Relaxed point defects in Sr2Pt4Si2As (I-4m2)

Each is one defect in a periodic cell, named by the atoms that it adds and removes. Nearby atoms may have rearranged, and its site needn't be the most stable one. Unless it was free, the lattice is the bulk crystal's, which may come from another functional.

One interstitial H atom (As4HPt16Si8Sr8), relaxed in r2SCAN with the lattice free:
37
Lattice="-8.5804 0.001 0.0314 -8.5793 -8.6154 0.0367 -27.9214 -6.465 9.9351" pbc="T T T"
Pt -6.233 -4.293 0.042
Pt -14.81 -8.598 0.079
Pt -10.92 -8.588 0.091
Pt -10.939 -4.279 0.072
Si -10.61 -2.108 1.269
Si -6.451 -2.125 1.339
Si -15.06 -6.428 1.359
Si -10.697 -6.427 1.364
Sr -17.144 -8.625 2.628
Sr -17.15 -4.316 2.616
H -11.986 -2.129 2.642
Sr -21.489 -8.538 2.694
Sr -12.909 -4.329 2.666
Pt -23.603 -10.751 3.73
Pt -19.344 -10.752 3.709
Pt -19.318 -6.437 3.728
Pt -15.036 -6.438 3.695
As -25.784 -10.774 5.004
As -17.177 -6.457 4.984
As -21.46 -6.447 5.025
As -30.077 -10.763 5.127
Pt -30.055 -8.6 6.284
Pt -25.78 -8.615 6.261
Pt -25.782 -4.316 6.277
Pt -21.473 -4.315 6.28
Sr -23.62 -6.439 7.32
Sr -32.236 -10.751 7.356
Sr -27.906 -10.824 7.366
Sr -27.904 -6.513 7.384
Si -34.391 -12.919 8.641
Si -34.362 -8.598 8.624
Si -30.024 -8.616 8.601
Si -38.609 -12.894 8.675
Pt -36.502 -13.271 9.937
Pt -36.459 -8.974 9.897
Pt -32.2 -8.484 9.911
Pt -40.795 -12.802 9.968

One interstitial He atom (As9HePt36Si18Sr18), relaxed in r2SCAN with the lattice free:
82
Lattice="-12.6752 0 0 6.3376 6.3376 10.0465 0 25.3503 20.0929" pbc="T T T"
As -8.45 6.338 5.023
As -4.225 6.338 5.027
As 0 6.338 5.027
Pt -8.45 4.227 6.318
Pt -4.229 4.223 6.32
Pt 0.004 4.223 6.32
Sr -6.336 6.338 7.405
Sr -2.113 6.338 7.403
Sr 2.111 6.338 7.405
Si -8.45 8.445 8.639
Si -4.221 8.448 8.637
Si -0.004 8.448 8.637
Pt -6.333 8.448 9.991
Pt 2.108 8.448 9.991
Pt -2.113 8.451 9.992
Pt -8.45 10.566 10.085
Pt -4.222 10.558 10.102
Pt -0.003 10.558 10.102
Si 4.225 8.462 11.433
Si -4.223 8.446 11.456
Si -0.002 8.446 11.456
Si -8.45 12.675 11.458
Si -4.22 12.675 11.454
Si -0.005 12.675 11.454
Sr -6.327 10.573 12.681
Sr -2.113 10.561 12.688
Sr 2.102 10.573 12.681
Sr -10.573 14.777 12.681
Sr -6.327 14.777 12.681
Sr -2.113 14.789 12.688
Pt -8.45 16.8 13.736
Pt -4.224 12.675 13.775
Pt -0.002 12.675 13.775
Pt 4.225 12.675 13.776
Pt -4.227 16.896 13.773
Pt 0.002 16.896 13.773
As -6.333 16.895 15.07
As -2.113 16.9 15.066
As 2.108 16.895 15.07
He -8.45 19.013 15.07
Pt -6.334 14.789 16.366
Pt -2.113 14.786 16.364
Pt 2.109 14.789 16.366
Pt -10.663 19.013 16.404
Pt -6.237 19.013 16.404
Pt -2.113 19.013 16.363
Sr -4.215 16.89 17.459
Sr -0.011 16.89 17.459
Sr 4.225 16.909 17.453
Sr -8.45 21.117 17.453
Sr -4.215 21.136 17.459
Sr -0.011 21.136 17.459
Si -6.326 19.013 18.706
Si -2.113 19.013 18.682
Si 2.101 19.013 18.706
Si -10.558 23.24 18.683
Si -6.342 23.24 18.683
Si -2.113 23.243 18.686
Pt 4.225 19.013 20.031
Pt -8.45 23.236 20.038
Pt -4.229 23.24 20.037
Pt 0.004 23.24 20.037
Pt -4.222 19.013 20.054
Pt -0.004 19.013 20.054
Pt -6.34 21.129 20.149
Pt -2.113 21.122 20.132
Pt 2.115 21.129 20.149
Pt -10.564 25.35 20.148
Pt -6.336 25.35 20.148
Pt -2.113 25.35 20.155
Si -6.34 23.242 21.502
Si -2.113 23.226 21.48
Si 2.115 23.242 21.502
Sr -8.45 25.35 22.736
Sr -4.217 25.35 22.733
Sr -0.008 25.35 22.733
Pt -6.336 27.467 23.82
Pt 2.111 27.467 23.82
Pt -2.113 27.563 23.782
As -8.45 27.463 25.112
As -4.23 27.468 25.116
As 0.005 27.468 25.116

One interstitial F atom (As9FPt36Si18Sr18), relaxed in r2SCAN with the lattice free:
82
Lattice="-0.0053 12.8201 0.0367 6.3937 -6.3846 9.9143 25.5759 0.0454 19.8577" pbc="T T T"
As 4.256 6.411 4.949
As 4.236 2.096 4.965
As 4.281 10.663 4.958
Pt 4.222 4.264 6.144
Pt 4.239 -0.034 6.237
Pt 4.259 8.534 6.268
Sr 6.403 2.155 7.236
Sr 6.383 -2.155 7.29
Sr 6.394 6.417 7.283
Si 8.516 4.28 8.522
Si 8.487 -0.004 8.556
Si 8.503 8.54 8.56
Pt 6.426 -4.28 9.894
Pt 8.491 -2.171 9.943
Pt 6.443 -0.117 9.907
Pt 10.576 -0.043 9.882
Pt 6.475 4.288 9.91
Pt 10.544 4.292 9.917
Pt 8.518 6.419 9.949
Pt 12.527 6.418 9.942
Pt 10.6 8.504 9.936
Pt 8.513 2.121 9.969
Pt 12.398 2.151 9.959
Pt 12.629 10.68 9.997
Si 12.791 0.039 11.243
Si 12.799 4.255 11.24
Si 8.517 -4.28 11.295
Si 8.503 0.001 11.305
Si 8.497 4.263 11.318
Si 12.792 8.531 11.28
Sr 14.902 2.139 12.359
Sr 10.65 -2.135 12.521
Sr 14.876 6.441 12.479
Sr 10.616 2.154 12.574
Sr 10.645 6.391 12.573
Sr 14.922 10.693 12.6
Pt 17.041 0.066 13.544
Pt 12.764 -4.285 13.577
Pt 12.78 0.041 13.575
Pt 12.863 4.274 13.598
Pt 17.061 8.405 13.647
As 14.913 0.076 14.839
Pt 17.059 5.664 14.762
As 19.154 0.029 14.89
As 14.965 4.331 14.938
As 14.901 8.594 14.877
As 19.2 8.587 14.944
As 19.135 4.336 14.992
Pt 14.933 -2.08 16.119
Pt 14.964 2.185 16.143
Pt 19.116 2.168 16.184
Pt 14.879 6.48 16.197
Pt 19.17 10.718 16.218
Pt 19.207 6.486 16.269
Sr 17.022 -4.248 17.192
Sr 17.029 0.031 17.215
Sr 21.298 0.063 17.232
Sr 21.32 4.281 17.213
Sr 17.041 4.259 17.418
Sr 21.319 8.585 17.419
Si 23.433 10.707 18.38
Si 19.168 -2.115 18.517
Si 19.22 2.133 18.538
Si 23.406 2.123 18.514
Si 23.406 6.402 18.508
Si 19.222 6.481 18.595
Pt 21.285 -1.751 19.817
Pt 21.314 2.493 19.831
Pt 23.859 8.509 19.753
Pt 23.682 0.038 19.881
Pt 23.611 4.264 19.891
Pt 21.321 6.063 19.857
Si 23.397 -2.229 20.792
Si 23.421 2.126 21.211
Si 23.429 6.452 21.159
F 23.357 -2.752 22.433
Sr 25.606 0.022 22.449
Sr 25.542 4.291 22.507
Sr 25.544 8.599 22.519
Pt 27.64 -2.091 23.566
Pt 27.694 2.155 23.551
Pt 27.676 6.436 23.566

One interstitial Cu atom (As9CuPt36Si18Sr18), relaxed in r2SCAN with the lattice free:
82
Lattice="-0.0009 12.8237 0.0026 6.4228 6.4095 -9.8741 -25.7015 0.0056 19.7452" pbc="T T T"
As 2.17 8.564 -4.942
As 2.142 12.823 -4.907
As 2.15 17.07 -4.928
Pt 2.166 6.408 -3.655
Pt 2.153 10.689 -3.646
Pt 2.135 14.953 -3.642
Sr 0.007 8.563 -2.658
Sr 0.007 4.307 -2.566
Sr 0.013 12.827 -2.447
Si -2.099 6.393 -1.327
Si -2.108 10.723 -1.319
Si -2.116 14.938 -1.315
Pt 0.013 2.479 -0.058
Pt 0.012 6.762 -0.057
Pt 0.011 10.34 -0.06
Pt -2.4 4.288 0.025
Pt -4.313 6.405 -0.021
Pt -6.412 8.516 0.015
Pt -2.296 8.537 0.027
Pt -4.337 10.591 -0.038
Pt -6.423 12.797 0.018
Pt -2.508 12.82 0.031
Pt -4.365 14.97 -0.04
Pt -6.413 17.108 0.022
Si -2.131 2.131 1.288
Si -2.105 6.39 1.325
Si -2.124 10.702 1.3
Si -6.424 6.405 1.373
Si -6.421 10.663 1.366
Si -6.421 14.957 1.369
Sr -4.296 4.282 2.61
Sr -8.566 8.542 2.61
Sr -4.277 8.53 2.601
Sr -8.524 12.815 2.628
Sr -4.346 12.813 2.593
Sr -8.55 17.097 2.621
Pt -10.69 10.722 3.637
Pt -10.698 14.932 3.627
Pt -6.415 2.138 3.69
Pt -10.677 6.401 3.654
Pt -6.416 6.413 3.685
Pt -6.418 10.663 3.685
As -8.564 10.679 4.944
As -8.581 14.962 4.932
As -8.542 6.414 4.966
Pt -8.545 4.277 6.222
Pt -8.529 8.548 6.228
Pt -12.845 8.554 6.15
Pt -12.804 12.83 6.19
Pt -8.568 12.824 6.228
Pt -12.845 17.082 6.162
Sr -14.96 6.41 7.234
Sr -10.717 6.41 7.237
Sr -10.696 2.15 7.264
Sr -14.965 10.64 7.284
Sr -10.703 10.66 7.254
Sr -14.972 14.994 7.298
Si -12.834 4.279 8.478
Si -12.835 8.53 8.47
Si -17.159 12.806 8.549
Si -12.823 12.815 8.495
Si -17.14 8.527 8.558
Si -17.149 17.138 8.556
Pt -14.914 4.192 9.845
Pt -14.888 8.559 9.84
Pt -14.936 12.819 9.841
Pt -16.738 6.411 9.896
Pt -16.862 10.699 9.902
Pt -16.962 14.958 9.905
Si -17.121 4.302 11.182
Si -17.112 8.538 11.172
Si -17.129 12.808 11.199
Sr -19.243 6.42 12.234
Sr -19.246 10.711 12.396
Sr -19.244 14.961 12.484
Pt -21.411 4.27 13.495
Pt -21.4 8.565 13.486
Pt -21.422 12.815 13.521
As -19.252 8.546 14.748
As -19.254 4.297 14.756
Cu -21.379 6.419 14.777
As -19.265 12.811 14.775

One interstitial O atom (As9OPt36Si18Sr18), relaxed in r2SCAN with the lattice free:
82
Lattice="-12.7259 -0.0041 -0.0049 6.3613 6.3806 -9.9602 -0.0008 -25.5719 19.8876" pbc="T T T"
O 4.321 3.709 -7.419
As 2.153 -0.01 -4.992
Pt -6.404 2.113 -3.724
Pt -2.111 2.095 -3.7
Pt 2.183 2.118 -3.675
Sr -4.243 -0.043 -2.679
Sr 0.02 0.036 -2.669
Sr -8.468 -0.031 -2.645
Si -2.089 -2.172 -1.511
Si -6.381 -2.187 -1.445
Si 2.134 -2.156 -1.374
Pt -2.405 -4.338 -0.172
Pt -4.296 -2.265 -0.107
Pt 0.014 -1.749 -0.137
Pt -0.023 -6.027 -0.01
Pt -6.344 -4.344 0.012
Pt 2.335 -4.259 0.027
Pt -8.409 -2.255 -0.032
Pt -6.344 -0.101 0.001
Pt -10.38 -0.029 0.007
Pt -2.304 -0.023 0.006
Si -2.075 -2.243 0.991
Si -2.097 -6.472 1.276
Si 2.09 -6.407 1.325
Si -10.63 -2.164 1.312
Si -6.335 -6.44 1.37
Si -6.323 -2.209 1.368
Sr -4.233 -8.595 2.632
Sr 4.263 -8.578 2.593
Sr 0.002 -8.547 2.557
Sr -8.47 -4.287 2.62
Sr -4.086 -4.213 2.641
Sr -0.084 -4.196 2.598
Pt 2.13 -10.73 3.638
Pt -2.11 -6.418 3.621
Pt -6.343 -10.752 3.666
Pt -2.125 -10.843 3.666
Pt -10.608 -6.409 3.652
Pt -6.329 -6.409 3.687
As 0.013 -10.665 4.916
As 4.253 -10.733 4.941
As -8.478 -6.405 4.934
As 0.001 -6.387 4.936
As -4.242 -10.686 4.973
Pt -8.462 -8.558 6.141
Pt -4.208 -8.534 6.25
Pt -0.031 -8.536 6.204
Pt -4.279 -12.772 6.335
Pt 0.042 -12.765 6.273
Pt 4.264 -12.848 6.253
Sr -10.601 -10.683 7.247
Sr 2.136 -14.98 7.306
Sr -2.107 -10.708 7.304
Sr -6.362 -10.624 7.342
Sr -6.368 -14.926 7.359
Sr -2.105 -15.002 7.494
Si 0.02 -17.117 8.545
Si -4.264 -17.098 8.605
Si 4.271 -17.093 8.568
Si -8.448 -12.884 8.574
Si 0.039 -12.841 8.583
Si -4.287 -12.803 8.656
Pt -2.055 -17.213 9.913
Pt 2.085 -17.207 9.904
Pt -6.361 -16.747 9.896
Pt -10.639 -12.928 9.94
Pt -2.06 -12.842 9.915
Pt -8.708 -14.978 9.952
Pt 0.042 -15.003 9.971
Pt -4.051 -14.923 9.994
Si -8.463 -17.111 11.271
Si -4.247 -17.102 11.263
Si 0.02 -17.139 11.31
Sr 2.156 -19.293 12.525
Sr -6.371 -19.234 12.48
Sr -2.105 -19.263 12.557
Pt 0.076 -21.353 13.634
Pt -4.301 -21.333 13.594
Pt -8.494 -19.978 14.814
As -2.118 -21.355 14.888
As -10.582 -21.299 15.032
As -6.388 -21.289 14.987

One interstitial Li atom (As9LiPt36Si18Sr18), relaxed in r2SCAN with the lattice free:
82
Lattice="0 12.805 -0.0033 6.4125 6.3999 9.9033 25.6501 -0.0051 19.8099" pbc="T T T"
As 4.276 2.142 4.929
As 4.276 6.417 4.904
As 4.276 10.644 4.908
Pt 4.276 4.286 6.192
Pt 4.276 8.529 6.205
Pt 4.276 12.794 6.191
Sr 6.406 6.404 7.287
Sr 6.392 10.654 7.288
Sr 6.385 14.959 7.28
Si 8.561 4.253 8.59
Si 8.568 8.536 8.577
Si 8.561 12.809 8.615
Pt 10.688 4.598 9.869
Pt 8.404 6.407 9.936
Pt 10.688 8.215 9.867
Pt 10.688 12.468 9.867
Pt 8.301 10.651 9.951
Pt 8.176 14.939 9.958
Si 12.801 4.233 11.237
Si 8.565 12.821 11.228
Si 12.812 12.821 11.228
Si 8.576 17.038 11.233
Si 8.581 8.553 11.255
Si 12.795 8.553 11.255
Sr 10.688 14.932 12.357
Sr 10.688 6.395 12.544
Sr 14.917 6.407 12.485
Sr 10.688 10.653 12.471
Sr 14.952 10.674 12.534
Sr 14.978 2.132 12.554
Pt 17.101 4.247 13.591
Pt 12.847 8.537 13.588
Pt 17.101 8.585 13.586
Pt 12.826 12.819 13.561
Pt 17.101 12.793 13.608
Pt 12.837 17.054 13.566
As 19.236 4.285 14.883
Li 17.101 6.425 14.914
As 14.986 8.521 14.9
As 19.216 8.521 14.9
As 14.944 12.792 14.871
As 19.258 12.792 14.871
As 14.966 17.09 14.88
Pt 14.956 14.935 16.15
Pt 19.246 2.13 16.153
Pt 14.932 6.4 16.194
Pt 19.27 6.4 16.194
Pt 14.98 10.658 16.163
Pt 19.222 10.658 16.163
Sr 21.397 4.249 17.194
Sr 21.404 8.554 17.187
Sr 17.101 12.796 17.158
Sr 21.383 12.804 17.19
Sr 17.101 16.982 17.294
Sr 17.101 8.557 17.44
Si 23.513 2.127 18.424
Si 23.513 6.402 18.411
Si 23.513 10.685 18.416
Si 19.228 6.404 18.521
Si 19.229 10.652 18.493
Si 19.221 14.936 18.48
Pt 25.611 2.137 19.789
Pt 23.513 4.253 19.841
Pt 21.467 6.382 19.773
Pt 25.559 6.382 19.773
Pt 21.435 10.75 19.771
Pt 25.592 10.75 19.771
Pt 19.385 12.807 19.84
Pt 23.513 12.83 19.836
Pt 21.415 14.942 19.786
Pt 19.613 8.534 19.865
Pt 23.513 8.555 19.855
Pt 19.489 17.051 19.854
Si 23.513 6.407 21.195
Si 23.513 10.684 21.176
Si 23.513 14.938 21.181
Sr 25.663 4.269 22.441
Sr 25.697 12.807 22.389
Sr 25.636 8.532 22.457
Pt 27.788 6.414 23.467
Pt 27.777 10.649 23.473
Pt 27.768 14.937 23.491

One interstitial B atom (As9BPt36Si18Sr18), relaxed in r2SCAN with the lattice free:
82
Lattice="-0.1093 12.7417 -0.0001 6.3737 6.3151 9.938 25.7191 -0.2224 19.8727" pbc="T T T"
As 4.228 2.114 4.943
As 4.243 6.338 5.007
As 4.148 10.59 4.958
Pt 4.141 12.724 6.232
Pt 4.255 4.219 6.284
Pt 4.211 8.473 6.257
Sr 6.321 14.749 7.136
Sr 6.329 10.588 7.275
Sr 6.356 6.325 7.464
Si 8.56 12.623 8.54
Si 8.461 4.14 8.623
Si 8.472 8.369 8.612
Pt 6.222 16.266 9.838
Pt 10.733 4.063 9.908
Pt 10.682 8.418 9.912
Pt 6.321 8.738 9.887
Pt 6.524 12.521 9.914
Pt 10.663 12.626 9.913
Pt 12.849 2.014 9.978
Pt 8.837 6.238 9.964
Pt 12.726 6.291 9.964
Pt 8.596 10.506 9.955
Pt 12.759 10.537 9.953
Pt 8.691 14.717 9.985
Si 12.782 4.158 11.333
Si 8.485 8.363 11.255
Si 12.777 8.401 11.307
Si 12.747 12.636 11.341
Si 8.399 16.892 11.256
Si 8.54 12.629 11.352
Sr 14.924 2.007 12.626
Sr 10.659 6.281 12.576
Sr 14.895 6.279 12.57
Sr 10.622 10.515 12.56
Sr 14.905 10.519 12.563
Sr 10.594 14.77 12.592
Pt 17.092 4.132 13.584
Pt 12.774 8.411 13.632
Pt 17.075 8.35 13.591
Pt 12.733 12.617 13.657
Pt 17.006 12.632 13.654
Pt 12.694 16.9 13.657
As 14.975 4.112 14.901
As 14.957 8.39 14.871
As 14.858 12.607 14.942
As 19.167 12.576 14.905
Pt 19.253 1.981 16.165
Pt 14.986 6.242 16.164
Pt 19.22 6.215 16.165
Pt 19.179 10.444 16.154
Pt 14.871 10.485 16.221
Pt 14.844 14.734 16.219
Sr 21.37 4.089 17.231
Sr 21.315 8.349 17.197
Sr 17.079 8.36 17.223
Sr 17.023 12.58 17.235
Sr 21.291 12.596 17.236
Sr 17.01 16.809 17.238
Si 23.541 1.971 18.524
Si 19.224 6.219 18.475
Si 23.503 6.211 18.489
Si 19.156 10.47 18.469
Si 23.466 10.499 18.544
Si 19.15 14.713 18.485
B 24.878 7.688 19.82
Pt 21.243 14.831 19.838
Pt 23.394 4.162 19.898
Pt 21.297 6.218 19.855
Pt 23.019 8.42 19.914
Pt 21.181 10.545 19.855
Pt 23.156 12.597 19.894
Si 23.385 10.508 21.216
Si 23.423 14.711 21.204
Si 23.498 6.211 21.272
Sr 25.586 12.524 22.313
Sr 25.673 4.043 22.496
Sr 25.665 8.258 22.596
Pt 27.746 10.4 23.518
Pt 27.714 14.598 23.514
Pt 27.82 6.106 23.601
As 25.608 10.435 24.805
As 25.578 14.627 24.784

One interstitial N atom (As9NPt36Si18Sr18), relaxed in r2SCAN with the lattice free:
82
Lattice="-12.921 0.0416 0.0001 6.4397 6.4665 -9.7633 0.0833 -25.9539 19.5235" pbc="T T T"
Pt -2.194 2.141 -3.654
Pt 2.17 2.118 -3.669
Pt -6.453 2.165 -3.648
Sr -4.275 -0.075 -2.653
Sr -8.631 -0.024 -2.64
Sr 0.006 0.01 -2.628
Si -6.453 -2.164 -1.416
Si 2.159 -2.171 -1.383
Si -2.128 -2.149 -1.372
Pt 0.059 -6.3 -0.053
Pt 4.208 -6.123 -0.052
Pt -3.955 -6.118 -0.023
Pt -6.569 -4.183 0.012
Pt -2.003 -4.225 -0.007
Pt 2.048 -4.248 -0.001
Pt -4.266 -2.2 -0.037
Pt -8.642 -2.062 -0.046
Pt 0.027 -2.13 -0.036
Pt -6.408 -0.152 0.008
Pt -2.015 -0.061 0.002
Pt -10.786 -0.008 -0.012
Si -2.008 -6.563 1.306
Si 2.171 -6.529 1.309
Si -6.591 -6.282 1.265
Si -10.76 -2.121 1.344
Si -2.13 -2.149 1.346
Si -6.457 -2.165 1.4
Sr -4.332 -8.624 2.278
Sr 4.291 -8.692 2.454
Sr 0.06 -8.685 2.618
Sr -8.66 -4.254 2.607
Sr -4.271 -4.286 2.554
Sr 0.03 -4.314 2.591
Pt -6.435 -6.522 3.528
Pt 2.188 -10.858 3.595
Pt -6.432 -10.779 3.59
Pt -2.112 -10.797 3.592
Pt -10.747 -6.471 3.638
Pt -2.138 -6.507 3.594
As -4.275 -10.786 4.794
As 4.345 -10.84 4.84
As -8.565 -6.48 4.825
As -4.305 -6.502 4.798
As 0.036 -10.877 4.871
As 0.008 -6.484 4.859
Pt 0.028 -8.677 6.029
Pt -4.257 -12.954 6.069
Pt 4.301 -12.99 6.123
Pt -8.548 -8.64 6.081
Pt -4.311 -8.64 6.062
Pt 0.052 -13.006 6.195
Sr -6.397 -15.155 7.137
Sr -6.406 -10.79 7.127
Sr -2.16 -10.751 7.111
Sr -10.726 -10.758 7.161
Sr -2.143 -15.17 7.278
Sr 2.163 -15.12 7.445
Si 0.105 -17.541 8.393
Si -4.237 -17.296 8.415
Si 4.335 -17.315 8.428
Si -8.45 -12.987 8.412
Si -4.265 -12.977 8.393
Si -0.152 -12.833 8.46
Pt 2.257 -17.773 9.696
Pt -2.129 -17.614 9.715
Pt -6.379 -17.456 9.705
Pt -0.208 -15.6 9.739
N 0.769 -13.77 9.749
Pt -8.15 -15.145 9.788
Pt -4.591 -15.135 9.779
Si -8.582 -17.253 11.033
Si -4.234 -17.275 11.039
Si 0.088 -17.536 11.072
Sr -6.399 -19.461 12.341
Sr -2.103 -19.51 12.35
Sr 2.263 -19.534 12.352
Pt -8.519 -21.623 13.42
Pt -4.259 -21.601 13.421
Pt 0.055 -21.646 13.471
As -10.678 -21.612 14.654
As -6.381 -21.611 14.709
As -2.132 -21.629 14.697

One interstitial P atom (As9PPt36Si18Sr18), relaxed in r2SCAN with the lattice free:
82
Lattice="-0.0034 12.8838 -0.0038 6.4374 6.4372 9.8421 25.7663 -0.0128 19.6817" pbc="T T T"
As 4.286 6.434 4.897
As 4.279 15.023 4.921
As 4.292 10.709 4.975
Pt 4.269 4.295 6.181
Pt 4.284 8.555 6.223
Pt 4.284 12.875 6.201
Sr 6.415 6.412 7.223
Sr 6.41 15.029 7.235
Sr 6.462 10.708 7.32
Si 8.531 4.289 8.482
Si 8.561 8.569 8.534
Si 8.572 12.841 8.522
Pt 10.679 4.294 9.828
Pt 6.431 8.287 9.808
Pt 10.733 8.317 9.809
Pt 6.43 13.125 9.795
Pt 10.731 13.136 9.772
Pt 12.781 2.185 9.853
Pt 8.509 6.361 9.852
Pt 12.769 6.365 9.854
Pt 8.956 10.726 9.874
Pt 8.482 15.07 9.855
Si 8.592 8.608 11.137
Si 12.859 8.609 11.136
Si 8.576 12.849 11.135
Si 12.874 12.839 11.128
Si 12.835 4.263 11.203
Si 8.568 17.148 11.208
Sr 15.002 2.131 12.423
Sr 10.711 6.412 12.448
Sr 14.902 6.407 12.399
Sr 10.783 10.722 12.388
Sr 15.082 10.716 12.365
Sr 10.71 15.021 12.438
Pt 12.863 12.858 13.447
Pt 17.172 8.44 13.514
Pt 12.84 8.58 13.462
Pt 17.17 12.846 13.465
Pt 12.833 17.155 13.515
Pt 17.169 4.435 13.582
As 14.933 8.639 14.739
As 15.006 12.867 14.71
P 17.159 6.459 14.775
As 14.941 17.067 14.783
Pt 19.32 2.073 16.047
Pt 15.161 6.413 15.996
Pt 19.169 6.418 15.988
Pt 14.999 10.749 16.004
Pt 19.297 10.742 16.008
Pt 15.02 14.967 16.05
Sr 21.449 8.579 17.079
Sr 17.145 8.687 17.117
Sr 17.15 12.849 17.062
Sr 21.45 12.847 17.064
Sr 21.509 4.262 17.157
Sr 17.205 17.059 17.185
Si 19.303 10.728 18.325
Si 23.581 10.71 18.328
Si 23.61 2.142 18.384
Si 19.31 6.391 18.364
Si 23.609 6.396 18.367
Si 19.327 15 18.371
Pt 21.476 6.67 19.633
Pt 23.994 4.28 19.728
Pt 23.522 8.614 19.713
Pt 21.421 10.708 19.667
Pt 25.706 10.703 19.669
Pt 23.52 12.788 19.73
Pt 21.476 14.735 19.658
Pt 19.689 17.153 19.699
Si 23.609 6.395 20.986
Si 23.61 15.036 20.986
Si 23.588 10.704 21.068
Sr 25.837 4.274 22.211
Sr 25.845 12.844 22.242
Sr 25.744 8.569 22.271
Pt 27.925 6.41 23.296
Pt 27.941 15.016 23.299
Pt 27.937 10.71 23.363
As 25.764 6.411 24.552
As 25.842 10.619 24.639
As 25.832 15.076 24.575

One interstitial Ni atom (As9NiPt36Si18Sr18, net moment 1.2 μB), relaxed in r2SCAN with the lattice free:
82
Lattice="0.0007 12.8284 0.0025 6.421 6.4126 -9.87 -25.6952 0.0024 19.7343" pbc="T T T"
As 2.17 8.562 -4.945
As 2.139 12.827 -4.908
As 2.152 17.081 -4.931
Pt 2.187 6.411 -3.655
Pt 2.151 10.691 -3.651
Pt 2.134 14.961 -3.646
Sr 0.006 8.567 -2.662
Sr 0.007 4.308 -2.569
Sr 0.01 12.83 -2.451
Si -2.104 6.395 -1.329
Si -2.11 10.729 -1.325
Si -2.116 14.938 -1.319
Pt 0.009 2.481 -0.063
Pt 0.006 6.768 -0.059
Pt 0.01 10.34 -0.067
Pt -2.403 4.289 0.017
Pt -4.315 6.407 -0.026
Pt -6.418 8.518 0.013
Pt -2.301 8.54 0.019
Pt -4.342 10.595 -0.042
Pt -6.43 12.801 0.012
Pt -2.512 12.823 0.016
Pt -4.368 14.975 -0.044
Pt -6.418 17.111 0.019
Si -2.14 2.13 1.282
Si -2.109 6.391 1.317
Si -2.131 10.706 1.293
Si -6.428 6.406 1.369
Si -6.424 10.665 1.362
Si -6.423 14.961 1.365
Sr -4.294 4.279 2.605
Sr -8.569 8.542 2.609
Sr -4.276 8.535 2.597
Sr -8.525 12.817 2.624
Sr -4.361 12.816 2.577
Sr -8.552 17.101 2.619
Pt -10.683 6.402 3.646
Pt -10.693 10.727 3.633
Pt -10.7 14.931 3.624
Pt -6.418 2.134 3.688
Pt -6.414 6.414 3.681
Pt -6.419 10.667 3.683
As -8.567 10.682 4.94
As -8.584 14.965 4.929
As -8.544 6.415 4.958
Pt -12.849 8.557 6.141
Pt -8.545 4.277 6.211
Pt -8.527 8.549 6.217
Pt -12.804 12.833 6.191
Pt -8.575 12.827 6.222
Pt -12.847 17.084 6.151
Sr -14.962 6.409 7.226
Sr -10.718 6.41 7.226
Sr -10.706 10.651 7.25
Sr -10.7 2.16 7.259
Sr -14.964 10.639 7.278
Sr -14.97 14.999 7.291
Si -12.837 4.283 8.469
Si -17.14 8.525 8.549
Si -12.837 8.526 8.462
Si -17.156 12.807 8.543
Si -12.823 12.817 8.494
Si -17.146 17.144 8.547
Pt -14.916 4.188 9.839
Pt -14.889 8.561 9.837
Pt -14.934 12.821 9.835
Pt -16.736 6.41 9.886
Pt -16.859 10.699 9.893
Pt -16.957 14.96 9.896
Si -17.122 4.3 11.172
Si -17.113 8.538 11.163
Si -17.127 12.809 11.187
Sr -19.238 6.419 12.203
Sr -19.25 10.709 12.386
Sr -19.248 14.966 12.472
Pt -21.413 4.296 13.481
Pt -21.401 8.535 13.473
Pt -21.419 12.816 13.505
As -19.259 4.299 14.74
As -19.258 8.542 14.731
Ni -21.344 6.416 14.787
As -19.265 12.813 14.767
